Relaxed surfaces of SbTeSc4Br4 (P2/m)

Miller indices refer to the conventional cell with roughly a = 6.9 Å, b = 4.0 Å, c = 10.1 Å, beta = 90.1°. A slab's termination, or an adsorbate's site, needn't be the most stable one. Unless it was free, the lattice is the bulk crystal's, which may come from another functional.

A (001) slab (8 Br, 2 Sb, 8 Sc and 2 Te atoms), relaxed in r2SCAN:
20
Lattice="3.9996 0 0 0 6.9428 0 0 0 31.5229" pbc="T T F"
Br 2 5.768 7.442
Br 0 2.325 7.505
Sc 2 1.095 9.088
Sc 0 4.681 9.082
Te 2 3.467 10.759
Sb 0 6.936 10.758
Sc 0 2.248 12.434
Sc 2 5.838 12.431
Br 0 4.605 14.012
Br 2 1.165 14.074
Br 2 5.771 17.449
Br 0 2.331 17.511
Sc 2 1.098 19.092
Sc 0 4.687 19.089
Sb 0 0 20.765
Te 2 3.469 20.764
Sc 0 2.255 22.441
Sc 2 5.841 22.435
Br 0 4.611 24.018
Br 2 1.168 24.081
